Relaxed structures: Fm-3m Rh(111) on P63/mmc TiSe(10-10)

15 cells of Rh(111) on 4 of TiSe(10-10), with [31-4] along [2-42-3]; the film is strained by +0.7% and −2.0% in the plane and +0.6% along its normal. The learned potential PET-MAD placed the film on the substrate, for up to three pairs of terminations. DFT then relaxed up to 6 Å on each side of the interface, with the rest of the substrate held and the rest of the film rigid, and the same atoms of each slab alone.

The interface (Rh90Se32Ti32), relaxed in r2SCAN+rVV10:
154
Lattice="6.8294 6.7532 0 -6.8294 6.7532 0 0 0 38.4" pbc="T T F"
Se -0.001 1.687 7.299
Se -3.416 8.44 7.299
Se -0.001 8.441 7.299
Se 3.413 8.441 7.299
Ti -1.708 3.178 8.579
Ti 1.706 3.178 8.579
Ti -5.125 6.948 8.581
Ti -1.71 6.948 8.581
Ti 1.705 6.948 8.581
Ti 5.119 6.948 8.581
Ti -1.709 9.931 8.579
Ti 1.706 9.931 8.579
Se -3.416 5.065 9.164
Se -0.001 5.065 9.164
Se 3.414 5.065 9.164
Se -0.001 11.818 9.164
Se 1.703 1.69 10.49
Se -1.712 8.443 10.49
Se 1.703 8.443 10.49
Se 5.118 8.443 10.49
Ti -3.418 3.418 11.286
Ti -0.003 3.418 11.286
Ti 3.412 3.418 11.286
Ti -3.418 6.711 11.283
Ti -0.003 6.711 11.283
Ti 3.411 6.711 11.283
Ti -0.003 10.171 11.286
Ti -0.003 13.464 11.283
Se -5.124 5.067 12.293
Se -1.709 5.067 12.293
Se 1.705 5.067 12.293
Se 5.12 5.067 12.293
Se 0.03 1.731 13.436
Se -3.451 8.479 13.435
Se -0.027 8.502 13.398
Se 3.435 8.498 13.4
Ti -5.13 6.666 14.139
Ti -1.733 6.717 14.075
Ti 1.7 6.744 14.066
Ti 5.15 6.717 14.073
Ti -1.662 3.478 14.205
Ti 1.71 3.513 14.229
Ti -1.769 10.23 14.208
Ti 1.707 10.218 14.199
Se -3.385 5.112 15.228
Se -0.007 5.237 15.249
Se 3.417 5.244 15.249
Se -0.038 11.858 15.231
Se -1.681 2.669 16.748
Se 1.699 9.278 16.691
Se 1.707 2.85 16.782
Se -1.745 9.403 16.75
Se -5.133 6.28 17.543
Ti -3.55 4.226 18.047
Se -1.839 6.155 18.007
Se 1.701 6.222 17.996
Se 5.259 6.167 18.015
Ti -0.02 4.385 18.067
Ti 3.438 4.398 18.053
Ti 0.113 10.969 18.054
Ti 0.11 1.413 18.236
Ti -0.089 8.001 18.194
Ti 3.496 7.998 18.163
Ti -3.544 8.144 18.233
Rh 1.726 10.301 20.039
Rh -0.567 3.472 20.14
Rh 1.723 4.865 20.122
Rh -5.107 6.242 20.118
Rh -2.84 10.246 20.119
Rh 1.725 2.178 20.168
Rh -0.591 6.209 20.183
Rh 3.999 6.217 20.191
Rh 1.725 7.583 20.173
Rh -0.554 8.996 20.174
Rh 3.982 8.968 20.15
Rh -2.832 4.861 20.277
Rh -2.803 7.594 20.341
Rh -0.548 11.617 20.293
Rh -0.572 0.83 20.352
Rh 2.449 3.552 22.398
Rh -4.386 4.882 22.395
Rh 0.172 4.876 22.429
Rh 2.459 6.229 22.414
Rh -4.385 7.586 22.43
Rh 0.166 7.586 22.436
Rh 2.434 8.933 22.394
Rh 0.175 2.182 22.476
Rh -2.092 3.546 22.477
Rh 4.726 4.874 22.475
Rh -2.075 6.223 22.512
Rh 4.711 7.597 22.491
Rh -2.086 8.936 22.494
Rh 0.181 10.302 22.457
Rh 0.193 12.983 22.472
Rh -1.359 2.187 24.648
Rh 0.927 3.535 24.625
Rh 3.189 4.886 24.632
Rh -3.634 6.235 24.618
Rh 0.926 6.236 24.625
Rh 5.48 6.236 24.648
Rh -5.902 7.59 24.649
Rh 3.184 7.588 24.633
Rh -3.641 8.941 24.631
Rh 0.923 8.939 24.621
Rh -1.353 10.289 24.649
Rh 3.185 10.287 24.62
Rh 0.931 11.637 24.645
Rh -1.346 4.88 24.663
Rh -1.346 7.591 24.662
Rh -0.61 0.834 26.839
Rh 1.667 2.184 26.839
Rh -0.61 3.535 26.839
Rh -2.886 4.886 26.839
Rh 1.667 4.886 26.839
Rh -5.162 6.236 26.839
Rh -0.61 6.236 26.839
Rh 3.943 6.236 26.839
Rh -2.886 7.587 26.839
Rh 1.667 7.587 26.839
Rh -0.61 8.938 26.839
Rh 3.943 8.938 26.839
Rh -2.886 10.288 26.839
Rh 1.667 10.288 26.839
Rh -0.61 11.639 26.839
Rh 0.133 2.18 29.012
Rh -2.143 3.531 29.012
Rh 2.409 3.531 29.012
Rh -4.42 4.882 29.012
Rh 0.133 4.882 29.012
Rh 4.686 4.882 29.012
Rh -2.143 6.232 29.012
Rh 2.409 6.232 29.012
Rh -4.42 7.583 29.012
Rh 0.133 7.583 29.012
Rh 4.686 7.583 29.012
Rh -2.143 8.934 29.012
Rh 2.409 8.934 29.012
Rh 0.133 10.284 29.012
Rh 0.133 12.986 29.012
Rh -1.397 2.182 31.162
Rh 0.879 3.533 31.162
Rh -1.397 4.883 31.162
Rh 3.155 4.883 31.162
Rh -3.674 6.234 31.162
Rh 0.879 6.234 31.162
Rh 5.432 6.234 31.162
Rh -5.95 7.585 31.162
Rh -1.397 7.585 31.162
Rh 3.155 7.585 31.162
Rh -3.674 8.935 31.162
Rh 0.879 8.935 31.162
Rh -1.397 10.286 31.162
Rh 3.155 10.286 31.162
Rh 0.879 11.636 31.162

The strained slab of Fm-3m Rh(111) alone (Rh90), relaxed in r2SCAN+rVV10:
90
Lattice="6.8294 6.7532 0 -6.8294 6.7532 0 0 0 24" pbc="T T F"
Rh -0.574 0.847 6.563
Rh 1.703 2.198 6.563
Rh -0.574 3.549 6.563
Rh -2.85 4.899 6.563
Rh 1.703 4.899 6.563
Rh -0.574 6.25 6.563
Rh 3.979 6.25 6.563
Rh -5.127 6.25 6.563
Rh -2.85 7.6 6.563
Rh 1.703 7.601 6.563
Rh -0.574 8.951 6.563
Rh 3.979 8.951 6.563
Rh -2.85 10.302 6.563
Rh 1.703 10.302 6.563
Rh -0.574 11.652 6.563
Rh 0.174 2.198 8.716
Rh -2.102 3.549 8.716
Rh 2.451 3.549 8.716
Rh -4.378 4.899 8.716
Rh 0.174 4.899 8.716
Rh 4.727 4.899 8.716
Rh -2.102 6.25 8.716
Rh 2.451 6.25 8.716
Rh -4.378 7.601 8.716
Rh 0.175 7.601 8.716
Rh 4.728 7.601 8.716
Rh -2.102 8.951 8.716
Rh 2.451 8.951 8.716
Rh 0.175 10.302 8.716
Rh 0.174 13.003 8.716
Rh -1.359 2.199 10.901
Rh 0.918 3.549 10.901
Rh -1.359 4.9 10.901
Rh 3.194 4.9 10.901
Rh -3.635 6.25 10.901
Rh 0.918 6.25 10.901
Rh 5.471 6.251 10.901
Rh -5.911 7.601 10.901
Rh -1.359 7.601 10.901
Rh 3.194 7.601 10.901
Rh -3.635 8.952 10.901
Rh 0.918 8.952 10.901
Rh -1.359 10.302 10.901
Rh 3.194 10.302 10.901
Rh 0.918 11.653 10.901
Rh -0.617 0.849 13.104
Rh 1.659 2.2 13.104
Rh -0.617 3.55 13.104
Rh -2.894 4.901 13.104
Rh 1.659 4.901 13.104
Rh -5.17 6.251 13.104
Rh -0.617 6.252 13.104
Rh 3.936 6.252 13.104
Rh -2.894 7.602 13.104
Rh 1.659 7.602 13.104
Rh -0.617 8.953 13.104
Rh 3.936 8.953 13.104
Rh -2.894 10.303 13.104
Rh 1.659 10.303 13.104
Rh -0.617 11.654 13.104
Rh 0.125 2.196 15.277
Rh -2.151 3.546 15.277
Rh 2.402 3.546 15.277
Rh -4.428 4.897 15.277
Rh 0.125 4.897 15.277
Rh 4.678 4.897 15.277
Rh -2.151 6.247 15.277
Rh 2.402 6.247 15.277
Rh -4.428 7.598 15.277
Rh 0.125 7.598 15.277
Rh 4.678 7.598 15.277
Rh -2.151 8.949 15.277
Rh 2.402 8.949 15.277
Rh 0.125 10.299 15.277
Rh 0.125 13.001 15.277
Rh -1.405 2.197 17.427
Rh 0.871 3.548 17.427
Rh -1.405 4.898 17.427
Rh 3.148 4.899 17.427
Rh -3.682 6.249 17.427
Rh 0.871 6.249 17.427
Rh 5.424 6.249 17.427
Rh -5.958 7.6 17.427
Rh -1.405 7.6 17.427
Rh 3.148 7.6 17.427
Rh -3.682 8.95 17.427
Rh 0.871 8.95 17.427
Rh -1.405 10.301 17.427
Rh 3.148 10.301 17.427
Rh 0.871 11.652 17.427
